Relaxed structures from a DFT study of these cases:
- tricarbonyl(cycloheptatriene)molybdenum adsorbed on a full inhibitor layer of trimethoxy(propyl)silane (bound by Si(nPr)(OMe)3 + H* → SiC5H13O2* + CH4O; 2.8 per nm²) on amorphous SiO2 with 4.1 OH per nm²
- the reaction [C5H13O2Si]* + Mo(cht)(CO)3 → [C5H13O2Si]Mo(cht)(CO)2* + CO (Mo(cht)(CO)3 = tricarbonyl(cycloheptatriene)molybdenum) at a full inhibitor layer of trimethoxy(propyl)silane (bound by Si(nPr)(OMe)3 + H* → SiC5H13O2* + CH4O; 2.8 per nm²) on amorphous SiO2 with 4.1 OH per nm²
- the reaction O-H* + Mo(cht)(CO)3 → O-Mo(CO)3(cht·H)* (Mo(cht)(CO)3 = tricarbonyl(cycloheptatriene)molybdenum) at a full inhibitor layer of trimethoxy(propyl)silane (bound by Si(nPr)(OMe)3 + H* → SiC5H13O2* + CH4O; 2.8 per nm²) on amorphous SiO2 with 4.1 OH per nm²
- the reaction Mo(cht)(CO)3 → Mo(cht)(CO)2* + CO (Mo(cht)(CO)3 = tricarbonyl(cycloheptatriene)molybdenum) at a full inhibitor layer of trimethoxy(propyl)silane (bound by Si(nPr)(OMe)3 + H* → SiC5H13O2* + CH4O; 2.8 per nm²) on amorphous SiO2 with 4.1 OH per nm²
- tricarbonyl(cycloheptatriene)molybdenum adsorbed on a full inhibitor layer of trimethoxy(propyl)silane (bound by Si(nPr)(OMe)3 + H* → SiC5H13O2* + CH4O; 2.8 per nm²), less one molecule per cell, on amorphous SiO2 with 4.1 OH per nm²
- the reaction Mo(cht)(CO)3 → Mo(cht)(CO)2* + CO (Mo(cht)(CO)3 = tricarbonyl(cycloheptatriene)molybdenum) at a full inhibitor layer of trimethoxy(propyl)silane (bound by Si(nPr)(OMe)3 + H* → SiC5H13O2* + CH4O; 2.8 per nm²), less one molecule per cell, on amorphous SiO2 with 4.1 OH per nm²
- the reaction O-H* + Mo(cht)(CO)3 → O-Mo(CO)3(cht·H)* (Mo(cht)(CO)3 = tricarbonyl(cycloheptatriene)molybdenum) at a full inhibitor layer of trimethoxy(propyl)silane (bound by Si(nPr)(OMe)3 + H* → SiC5H13O2* + CH4O; 2.8 per nm²), less one molecule per cell, on amorphous SiO2 with 4.1 OH per nm²
- the reaction [C5H13O2Si]* + Mo(cht)(CO)3 → [C5H13O2Si]Mo(cht)(CO)2* + CO (Mo(cht)(CO)3 = tricarbonyl(cycloheptatriene)molybdenum) at a full inhibitor layer of trimethoxy(propyl)silane (bound by Si(nPr)(OMe)3 + H* → SiC5H13O2* + CH4O; 2.8 per nm²), less one molecule per cell, on amorphous SiO2 with 4.1 OH per nm²

They can include metastable forms and reference structures, such as a clean host or a free molecule. Learned potentials proposed many of the starting structures, and made any amorphous part.

A slab (C15H48O66Si32), relaxed in r2SCAN+rVV10 with the first 34 atoms held:
161
Lattice="12.0481 0 0 -0.1842 12.0409 0 0 0 30" pbc="T T F"
H 6.495 8.504 6
H 1.397 2.37 6.221
H 5.891 4.253 6.189
H 11.44 11.547 6.235
O 0.269 11.591 6.618
O 0.771 2.226 6.933
O 8.161 3.645 7.092
H 10.633 4.226 7.212
Si 6.606 3.958 7.436
Si 6.571 8.685 7.449
Si 0.771 0.764 7.654
O 7.192 10.182 7.744
H 2.94 4.14 7.884
Si 9.444 3.98 8.027
O 5.941 2.668 8.148
O 7.549 7.546 8.092
O 5.076 8.57 8.086
O 2.237 0.405 8.21
O 6.488 5.182 8.481
O 9.145 0.083 8.704
O 11.695 0.874 8.784
O 9.067 5.368 8.81
O 3.884 10.753 8.875
O 9.703 2.679 8.951
Si 7.654 6.183 8.968
Si 7.948 10.878 9.001
Si 3.326 0.06 9.346
Si 10.2 1.178 9.301
Si 4.285 9.267 9.312
O 8.806 9.659 9.647
O 2.968 8.441 9.835
O 6.863 11.426 10.101
O 5.329 9.28 10.562
O 2.308 11.819 10.685
Si 3.017 4.305 9.329
O 3.027 5.898 9.483
O 4.474 1.161 9.663
Si 5.364 2.513 9.663
O 4.378 3.739 9.992
O 1.79 3.614 10.133
O 7.318 6.455 10.527
Si 2.843 7.03 10.591
O 6.554 2.633 10.772
O 10.343 1.087 10.9
Si 9.2 9.476 11.215
O 1.4 6.785 11.298
O 10.676 10.028 11.48
O 11.74 3.271 11.559
O 4.116 7.055 11.611
Si 1.311 3.33 11.656
O 9.021 7.962 11.727
Si 7.113 11.475 11.721
O 9.063 3.162 11.839
Si 10.485 2.328 11.927
Si 4.972 8.415 11.922
O 7.959 0.86 12.027
Si 7.596 2.423 11.994
Si 7.674 7.089 11.969
Si 1.976 0.312 12.111
O 8.174 10.343 12.1
O 1.978 1.942 12.189
O 0.283 11.867 12.309
O 6.407 7.969 12.518
O 1.738 4.576 12.633
Si 1.191 6.112 12.771
Si 11.411 10.639 12.783
O 5.915 11.305 12.8
O 4.001 9.311 12.855
O 7.991 5.976 13.075
O 2.693 11.642 13.247
O 0.281 9.404 13.284
O 10.753 1.815 13.418
O 11.754 6.059 13.426
O 7.053 2.789 13.47
H 9.33 3.853 13.587
O 1.949 7.202 13.725
Si 3.333 10.324 13.934
O 10.365 11.266 13.864
Si 1.141 8.508 14.322
Si 10.262 0.713 14.502
O 9.313 4.2 14.488
Si 8.609 5.658 14.543
Si 5.915 11.347 14.45
H 4.94 8.164 14.732
O 8.715 1.059 14.804
H 1.022 2.643 14.774
Si 7.348 1.952 14.867
O 9.749 6.75 14.948
O 2.29 9.498 14.864
O 4.465 10.832 14.94
O 6.199 0.817 14.965
Si 11.343 6.484 14.971
H 2.374 1.515 15.088
O 6.996 10.352 15.121
O 0.073 7.879 15.356
C 1.806 2.363 15.484
H 9.567 9.302 15.474
H 2.484 3.209 15.604
H 4.985 6.619 15.584
O 7.476 5.602 15.693
C 5.091 7.697 15.701
O 11.09 0.862 15.855
O 11.81 5.365 16.027
H 7.154 6.475 16.025
H 7.244 3.847 16.084
O 7.192 2.879 16.158
O 6.411 7.966 16.186
H 2.724 5.472 16.404
H 4.336 8.059 16.402
Si 6.919 9.509 16.541
C 9.651 9.439 16.551
H 10.106 10.412 16.748
O 1.244 2.06 16.754
O 0.767 11.43 16.771
Si 0.197 0.834 16.998
H 10.282 8.656 16.963
H 9.371 3.753 17.145
O 8.381 9.369 17.192
H 2.372 10.228 17.162
H 5.021 5.432 17.448
H 4.775 10.341 17.396
H 9.135 0.293 17.53
C 2.837 5.584 17.489
C 1.899 11.117 17.577
H 2.629 11.933 17.573
H 4.185 3.903 17.713
Si -0.054 5.396 17.673
H 2.845 6.664 17.679
H 0.757 8.471 17.747
C 5.805 10.34 17.765
H 6.11 11.394 17.773
C 4.16 4.972 17.937
H 9.183 5.335 17.95
H 1.706 3.845 18.085
C 9.574 4.318 18.056
C 1.65 4.931 18.205
O 11.527 6.891 18.153
O 10.973 4.321 18.328
C 9.152 0.351 18.62
C 0.302 7.954 18.596
H 1.601 10.913 18.611
C 11.614 1.025 18.72
H 5.606 7.666 18.685
H 11.27 2.057 18.843
H 8.843 1.363 18.893
H 9.064 3.837 18.891
H 10.628 11.052 18.923
H 4.292 5.087 19.015
H 4.09 8.512 19.007
H 8.224 11.693 19.002
H 11.727 8.664 19.14
C 10.532 0.038 19.186
C 5.848 9.769 19.191
H 1.722 5.115 19.285
H 1.091 7.599 19.267
C 5.137 8.426 19.313
H 0.452 0.941 19.363
H 6.886 9.664 19.519
H 5.38 10.485 19.874
H 10.477 0.061 20.279
H 5.152 8.061 20.342

A slab (C25H56MoO69Si32), relaxed in r2SCAN+rVV10 with the first 34 atoms held:
183
Lattice="12.0481 0 0 -0.1842 12.0409 0 0 0 30" pbc="T T F"
H 6.495 8.504 6
H 1.397 2.37 6.221
H 5.891 4.253 6.189
H 11.44 11.547 6.236
O 0.269 11.591 6.618
O 0.771 2.226 6.933
O 8.161 3.645 7.092
H 10.633 4.226 7.212
Si 6.606 3.958 7.436
Si 6.571 8.685 7.449
Si 0.771 0.764 7.654
O 7.192 10.182 7.744
H 2.94 4.14 7.884
Si 9.444 3.98 8.027
O 5.941 2.668 8.148
O 7.549 7.546 8.092
O 5.076 8.57 8.086
O 2.237 0.405 8.21
O 6.488 5.182 8.481
O 9.145 0.083 8.704
O 11.695 0.874 8.784
O 9.067 5.368 8.81
O 3.884 10.753 8.875
O 9.703 2.679 8.951
Si 7.654 6.183 8.968
Si 7.948 10.878 9.001
Si 3.326 0.06 9.346
Si 10.2 1.178 9.301
Si 4.285 9.267 9.312
O 8.806 9.659 9.647
O 2.968 8.441 9.835
O 6.863 11.426 10.101
O 5.329 9.28 10.562
O 2.308 11.819 10.685
Si 3.014 4.306 9.331
O 3.014 5.899 9.49
O 4.474 1.162 9.663
Si 5.364 2.514 9.663
O 4.377 3.74 9.991
O 1.787 3.612 10.134
O 7.316 6.463 10.523
Si 2.839 7.032 10.599
O 6.556 2.631 10.773
O 10.349 1.089 10.902
Si 9.206 9.481 11.213
O 1.4 6.789 11.32
O 10.681 10.042 11.471
O 11.746 3.268 11.578
O 4.119 7.054 11.61
Si 1.318 3.331 11.66
O 9.028 7.966 11.722
Si 7.114 11.473 11.718
O 9.066 3.157 11.847
Si 10.49 2.322 11.938
Si 4.974 8.415 11.922
O 7.964 0.855 12.026
Si 7.599 2.417 11.994
Si 7.676 7.099 11.962
Si 1.993 0.314 12.116
O 8.177 10.344 12.099
O 1.992 1.943 12.186
O 0.302 11.866 12.327
O 6.41 7.975 12.518
O 1.751 4.575 12.635
Si 1.201 6.109 12.795
Si 11.42 10.637 12.779
O 5.91 11.304 12.79
O 3.999 9.304 12.855
O 7.992 5.981 13.06
O 2.727 11.653 13.247
O 0.28 9.389 13.268
O 10.754 1.805 13.431
O 7.053 2.773 13.472
O 11.777 6.033 13.48
H 9.317 3.88 13.566
O 1.959 7.205 13.742
Si 3.344 10.323 13.934
O 10.372 11.259 13.861
Si 1.142 8.514 14.323
Si 5.931 11.32 14.441
Si 10.268 0.698 14.514
O 9.325 4.227 14.469
Si 8.607 5.68 14.53
H 0.929 2.686 14.667
O 8.723 1.051 14.819
H 4.577 7.788 14.76
Si 7.348 1.932 14.865
O 9.739 6.779 14.934
O 2.281 9.517 14.855
O 4.489 10.795 14.946
O 6.212 0.786 14.97
H 2.299 1.58 14.971
Si 11.331 6.51 15
O 7.027 10.315 15.068
C 1.735 2.432 15.362
H 2.408 3.287 15.442
O 0.075 7.899 15.362
H 9.86 9.466 15.5
O 7.455 5.609 15.663
C 4.829 7.658 15.812
O 11.083 0.83 15.88
H 7.015 6.468 15.89
H 7.189 3.844 16.025
O 6.22 7.9 16.022
O 7.193 2.878 16.145
O 11.743 5.427 16.123
H 4.619 6.627 16.093
H 4.213 8.324 16.418
Si 6.923 9.348 16.406
H 2.527 5.346 16.531
C 9.625 9.536 16.56
O 1.208 2.153 16.651
H 10.34 3.42 16.731
O 0.879 11.504 16.702
O 8.4 8.866 16.84
H 9.574 10.589 16.847
Si 0.253 0.867 16.963
H 10.411 9.042 17.129
H 2.451 10.274 17.148
H 8.93 4.39 17.207
H 2.82 12.003 17.291
H 4.833 4.971 17.459
H 4.983 10.423 17.458
C 2.056 11.238 17.464
C 9.778 3.821 17.574
C 2.69 5.396 17.615
H 3.818 3.55 17.724
Si 11.891 5.544 17.765
H 2.84 6.457 17.847
C 6.025 10.252 17.752
H 6.479 11.251 17.786
H 9.21 0.424 17.894
C 3.943 4.605 17.98
H 8.272 6.405 18.113
O 11.641 7.098 18.143
H 9.421 3.015 18.211
H 1.396 3.782 18.225
H 0.683 8.824 18.307
O 10.607 4.687 18.374
C 1.451 4.867 18.352
H 1.833 11.196 18.535
H 5.595 7.564 18.571
C 11.785 1.034 18.725
H 11.364 2.026 18.911
C 0.365 7.985 18.931
H 10.941 11.008 18.862
C 9.376 0.231 18.959
H 7.05 4.572 18.996
H 4.139 4.664 19.052
H 4.196 8.538 19.051
C 6.084 9.607 19.146
C 8.195 6.376 19.198
H 0.674 1.031 19.295
H 9.369 8.106 19.26
C 5.252 8.336 19.263
H 8.557 11.434 19.255
C 10.657 11.988 19.267
H 1.544 5.044 19.429
H 1.243 7.494 19.359
H 7.124 9.377 19.398
H 9.04 1.113 19.51
C 7.541 5.211 19.723
H 11.799 8.358 19.754
C 8.843 7.382 19.871
H 5.739 10.333 19.888
H 5.312 7.92 20.269
H 10.776 11.922 20.35
Mo 9.784 5.1 20.489
C 7.554 4.733 21.047
C 10.345 3.382 21.152
H 7.067 3.774 21.198
C 11.517 5.629 21.209
C 8.686 7.655 21.342
O 10.689 2.343 21.559
H 7.666 7.997 21.571
H 9.36 8.464 21.626
C 3.704 5.293 21.733
O 0.463 5.95 21.725
O 3.695 6.402 21.928
C 9.043 6.42 22.148
C 8.265 5.248 22.167
H 8.313 4.6 23.034
H 9.639 6.594 23.038

A slab (C24H56MoO68Si32), relaxed in r2SCAN+rVV10 with the first 34 atoms held:
181
Lattice="12.0481 0 0 -0.1842 12.0409 0 0 0 30" pbc="T T F"
H 6.495 8.504 6
H 1.397 2.37 6.221
H 5.891 4.253 6.189
H 11.44 11.547 6.236
O 0.269 11.591 6.618
O 0.771 2.226 6.933
O 8.161 3.645 7.092
H 10.633 4.226 7.212
Si 6.606 3.958 7.436
Si 6.571 8.685 7.449
Si 0.771 0.764 7.654
O 7.192 10.182 7.744
H 2.94 4.14 7.884
Si 9.444 3.98 8.027
O 5.941 2.668 8.148
O 7.549 7.546 8.092
O 5.076 8.57 8.086
O 2.237 0.405 8.21
O 6.488 5.182 8.481
O 9.145 0.083 8.704
O 11.695 0.874 8.784
O 9.067 5.368 8.81
O 3.884 10.753 8.875
O 9.703 2.679 8.951
Si 7.654 6.183 8.968
Si 7.948 10.878 9.001
Si 3.326 0.06 9.346
Si 10.2 1.178 9.301
Si 4.285 9.267 9.312
O 8.806 9.659 9.647
O 2.968 8.441 9.835
O 6.863 11.426 10.101
O 5.329 9.28 10.562
O 2.308 11.819 10.685
Si 3.014 4.306 9.331
O 3.015 5.899 9.49
O 4.474 1.161 9.663
Si 5.364 2.514 9.663
O 4.377 3.74 9.992
O 1.788 3.612 10.134
O 7.316 6.464 10.523
Si 2.839 7.032 10.598
O 6.556 2.631 10.773
O 10.349 1.088 10.902
Si 9.206 9.481 11.213
O 1.4 6.789 11.318
O 10.68 10.043 11.47
O 11.746 3.267 11.577
O 4.119 7.054 11.61
Si 1.318 3.33 11.66
O 9.028 7.966 11.722
Si 7.114 11.472 11.719
O 9.066 3.156 11.847
Si 10.49 2.322 11.938
Si 4.974 8.415 11.922
O 7.964 0.855 12.027
Si 7.598 2.417 11.994
Si 7.676 7.1 11.962
Si 1.993 0.314 12.116
O 8.178 10.343 12.099
O 1.992 1.944 12.187
O 0.301 11.867 12.326
O 6.411 7.976 12.518
O 1.75 4.576 12.635
Si 1.2 6.109 12.793
Si 11.42 10.638 12.778
O 5.912 11.301 12.792
O 3.999 9.304 12.855
O 7.992 5.98 13.059
O 2.726 11.653 13.247
O 0.28 9.391 13.266
O 10.755 1.805 13.431
O 7.053 2.773 13.472
O 11.775 6.035 13.475
H 9.315 3.879 13.562
O 1.958 7.205 13.741
Si 3.344 10.322 13.934
O 10.372 11.26 13.861
Si 1.141 8.515 14.322
Si 5.931 11.319 14.444
Si 10.268 0.699 14.514
O 9.325 4.225 14.465
Si 8.607 5.677 14.528
H 0.936 2.701 14.683
H 4.586 7.754 14.745
O 8.723 1.052 14.819
Si 7.348 1.932 14.865
O 9.739 6.776 14.936
O 2.28 9.517 14.855
O 4.487 10.795 14.947
O 6.212 0.786 14.97
H 2.296 1.582 14.985
Si 11.332 6.51 14.998
O 7.024 10.315 15.077
C 1.737 2.436 15.379
O 0.072 7.9 15.359
H 2.418 3.284 15.466
H 9.841 9.459 15.49
O 7.454 5.604 15.661
C 4.828 7.65 15.802
O 11.083 0.831 15.88
H 7.013 6.463 15.888
H 7.188 3.844 16.025
O 6.218 7.895 16.017
O 7.19 2.878 16.144
O 11.75 5.425 16.116
H 4.613 6.628 16.109
H 4.209 8.333 16.385
Si 6.916 9.343 16.411
H 2.571 5.329 16.569
C 9.617 9.534 16.552
O 1.204 2.154 16.665
H 10.363 3.403 16.718
O 0.876 11.503 16.702
O 8.394 8.868 16.849
H 9.571 10.588 16.835
Si 0.249 0.866 16.968
H 10.408 9.041 17.115
H 8.948 4.374 17.177
H 2.437 10.263 17.154
H 2.821 11.989 17.289
H 4.97 10.412 17.456
C 2.05 11.231 17.466
C 9.792 3.805 17.554
H 4.852 5.083 17.596
C 2.692 5.435 17.654
Si 11.886 5.545 17.758
H 2.794 6.511 17.84
C 6.008 10.235 17.759
H 6.465 11.232 17.806
H 9.202 0.424 17.889
H 3.88 3.642 17.904
C 3.958 4.714 18.105
H 8.286 6.391 18.09
O 11.613 7.098 18.128
H 9.427 3.001 18.188
H 1.41 3.805 18.246
H 0.629 8.84 18.294
O 10.614 4.67 18.362
C 1.447 4.891 18.368
H 1.828 11.196 18.537
H 5.57 7.536 18.563
C 11.777 1.025 18.729
H 11.361 2.019 18.92
H 7.089 4.526 18.936
C 0.317 7.999 18.919
H 10.925 11.002 18.86
C 9.364 0.231 18.954
H 4.163 8.515 19.003
C 6.05 9.578 19.148
H 4.114 4.842 19.179
C 8.193 6.35 19.173
C 5.211 8.31 19.245
H 8.54 11.436 19.248
H 0.665 1.014 19.301
H 9.335 8.099 19.267
C 10.643 11.982 19.265
H 1.518 5.076 19.445
H 1.199 7.523 19.356
H 7.085 9.344 19.411
H 9.03 1.115 19.504
C 7.555 5.167 19.677
H 11.739 8.366 19.735
C 8.816 7.359 19.865
H 5.697 10.3 19.891
H 5.242 7.891 20.252
H 10.759 11.913 20.349
Mo 9.779 5.084 20.477
C 7.552 4.678 20.999
H 7.079 3.711 21.134
C 10.362 3.379 21.151
C 11.495 5.659 21.21
C 8.639 7.616 21.337
O 10.715 2.345 21.566
H 7.612 7.943 21.558
H 9.3 8.43 21.637
O 0.423 6.011 21.737
C 8.236 5.195 22.133
C 9.001 6.377 22.135
H 8.272 4.545 22.999
H 9.579 6.551 23.036
